Relaxed structures: Pm-3m FeCo(110) on Fm-3m TiC(100)

5 cells of FeCo(110) on 6 of TiC(100), with [1-1-2] along [01-3]; the film is strained by +2.6% and −3.2% in the plane and +0.4% along its normal. The learned potential PET-MAD placed the film on the substrate, for up to three pairs of terminations. DFT then relaxed up to 6 Å on each side of the interface, with the rest of the substrate held and the rest of the film rigid, and the same atoms of each slab alone.

The interface (36 C, 30 Co, 30 Fe and 36 Ti atoms), relaxed in r2SCAN+rVV10:
132
Lattice="3.0589 6.1178 0 -6.1178 6.1178 0 0 0 36" pbc="T T F"
C -0.001 0 6.556
C -3.06 3.059 6.556
C -0.001 3.059 6.556
C -3.06 6.118 6.556
C -0.001 6.118 6.556
C -3.06 9.177 6.556
Ti -1.531 1.53 6.657
Ti -4.59 4.589 6.657
Ti -1.531 4.589 6.657
Ti 1.528 4.589 6.657
Ti -4.59 7.648 6.657
Ti -1.531 7.648 6.657
Ti -0.001 0.002 8.746
Ti -3.06 3.061 8.746
Ti -0.001 3.061 8.746
C -1.531 4.588 8.729
C 1.528 4.588 8.729
Ti -3.06 6.12 8.746
Ti -0.001 6.12 8.746
C -4.59 7.647 8.729
C -1.531 7.647 8.729
C 1.528 7.647 8.729
Ti -3.06 9.178 8.746
C -1.531 10.706 8.729
Ti -1.53 1.532 10.89
C 0 3.058 10.883
Ti -4.589 4.591 10.89
Ti -1.53 4.591 10.89
Ti 1.528 4.591 10.89
C -3.059 6.117 10.883
C 0 6.117 10.883
C 3.058 6.117 10.883
Ti -4.589 7.649 10.89
Ti -1.53 7.649 10.89
C -3.059 9.176 10.883
C 0 9.176 10.883
C -1.53 1.531 13.047
Ti -3.053 3.063 13.031
Ti -0.004 3.059 13.036
Ti -3.056 6.122 13.032
Ti 0 6.119 13.036
Ti 3.053 6.118 13.033
Ti -3.063 9.177 13.03
C -4.59 4.591 13.07
C -1.532 4.591 13.05
C 1.531 4.589 13.061
C -4.585 7.648 13.069
C -1.535 7.649 13.069
Ti -4.589 4.595 15.138
C 0.016 3.052 15.193
Ti -1.532 4.609 15.177
Ti 1.532 4.576 15.171
C -6.106 6.109 15.226
C -0.013 6.127 15.201
Ti -4.583 7.634 15.161
Ti 1.526 7.641 15.171
Ti -1.535 7.665 15.157
C -0.017 9.187 15.208
C -3.072 6.13 15.254
C -3.05 9.178 15.253
Ti -0.022 3.039 17.227
Ti -2.988 3.081 17.248
Ti -3.025 6.127 17.345
Ti -0.006 6.133 17.255
Ti 2.982 6.105 17.283
C 1.523 7.652 17.342
Ti -3.067 9.195 17.333
C -1.499 4.566 17.363
C 1.497 4.593 17.491
C -4.592 7.679 17.741
C -1.52 7.654 17.729
C -4.57 4.588 17.879
Co -1.539 1.671 19.334
Fe -1.295 4.203 19.346
Co 1.019 2.977 19.48
Fe 1.251 5.345 19.469
Fe -5.377 6.68 19.52
Fe -3.079 7.753 19.487
Fe -0.808 8.953 19.499
Co -3.44 5.215 19.616
Co -0.995 6.554 19.56
Co -2.729 10.375 19.574
Fe -0.331 2.327 21.412
Fe 0.294 7.203 21.442
Co -2.47 3.503 21.475
Co -0.023 4.754 21.461
Fe -2.171 5.957 21.517
Co 2.434 6.007 21.49
Co -4.292 7.211 21.548
Co -1.877 8.412 21.547
Fe -3.985 9.658 21.508
Fe -4.622 4.749 21.571
Co -1.549 1.702 23.489
Co 0.884 2.927 23.497
Fe -1.247 4.143 23.486
Co -3.387 5.369 23.532
Fe 1.194 5.374 23.488
Fe -5.537 6.603 23.514
Co -0.933 6.594 23.502
Fe -3.083 7.817 23.53
Fe -0.627 9.037 23.505
Co -2.786 10.267 23.532
Fe -0.33 2.312 25.515
Co -2.472 3.535 25.515
Fe -4.613 4.759 25.515
Co -0.024 4.759 25.515
Fe -2.166 5.982 25.515
Co 2.423 5.982 25.515
Co -4.307 7.206 25.515
Fe 0.281 7.206 25.515
Co -1.86 8.429 25.515
Fe -4.001 9.653 25.515
Co -1.554 1.7 27.522
Co 0.893 2.923 27.522
Fe -1.248 4.147 27.522
Co -3.389 5.37 27.522
Fe 1.199 5.37 27.522
Fe -5.53 6.594 27.522
Co -0.942 6.594 27.522
Fe -3.083 7.818 27.522
Fe -0.636 9.041 27.522
Co -2.777 10.265 27.522
Fe -0.33 2.312 29.529
Co -2.472 3.535 29.529
Fe -4.613 4.759 29.529
Co -0.024 4.759 29.529
Fe -2.166 5.982 29.529
Co 2.423 5.982 29.529
Co -4.307 7.206 29.529
Fe 0.281 7.206 29.529
Co -1.86 8.429 29.529
Fe -4.001 9.653 29.529

The strained slab of Pm-3m FeCo(110) alone (30 Co and 30 Fe atoms), relaxed in r2SCAN+rVV10:
60
Lattice="3.0589 6.1178 0 -6.1178 6.1178 0 0 0 23.04" pbc="T T F"
Fe -1.348 4.224 6.487
Fe 1.099 5.448 6.487
Fe -5.63 6.671 6.487
Fe -3.183 7.895 6.487
Fe -0.736 9.119 6.487
Co -1.654 1.777 6.575
Co 0.793 3.001 6.575
Co -3.489 5.448 6.575
Co -1.042 6.671 6.575
Co -2.877 10.342 6.575
Fe -0.431 2.39 8.487
Co -2.572 3.614 8.505
Fe -4.713 4.837 8.487
Co -0.125 4.837 8.505
Fe -2.266 6.061 8.487
Co 2.322 6.061 8.505
Co -4.407 7.284 8.505
Fe 0.181 7.284 8.487
Co -1.96 8.508 8.505
Fe -4.101 9.731 8.487
Co -1.653 1.776 10.52
Co 0.794 2.999 10.52
Fe -1.347 4.223 10.512
Co -3.488 5.446 10.52
Fe 1.1 5.447 10.512
Fe -5.63 6.67 10.512
Co -1.041 6.67 10.52
Fe -3.182 7.894 10.512
Fe -0.735 9.117 10.512
Co -2.877 10.341 10.52
Fe -0.43 2.388 12.523
Co -2.571 3.612 12.523
Fe -4.712 4.835 12.523
Co -0.124 4.835 12.523
Fe -2.265 6.059 12.523
Co 2.323 6.059 12.523
Co -4.406 7.282 12.523
Fe 0.182 7.282 12.523
Co -1.959 8.506 12.523
Fe -4.1 9.729 12.523
Co -1.653 1.776 14.53
Co 0.794 3 14.53
Fe -1.347 4.223 14.53
Co -3.488 5.447 14.53
Fe 1.1 5.447 14.53
Fe -5.63 6.67 14.53
Co -1.041 6.67 14.53
Fe -3.183 7.894 14.53
Fe -0.736 9.118 14.53
Co -2.877 10.341 14.53
Fe -0.43 2.388 16.537
Co -2.571 3.612 16.537
Fe -4.712 4.835 16.537
Co -0.124 4.835 16.537
Fe -2.265 6.059 16.537
Co 2.323 6.059 16.537
Co -4.406 7.282 16.537
Fe 0.182 7.282 16.537
Co -1.959 8.506 16.537
Fe -4.1 9.729 16.537
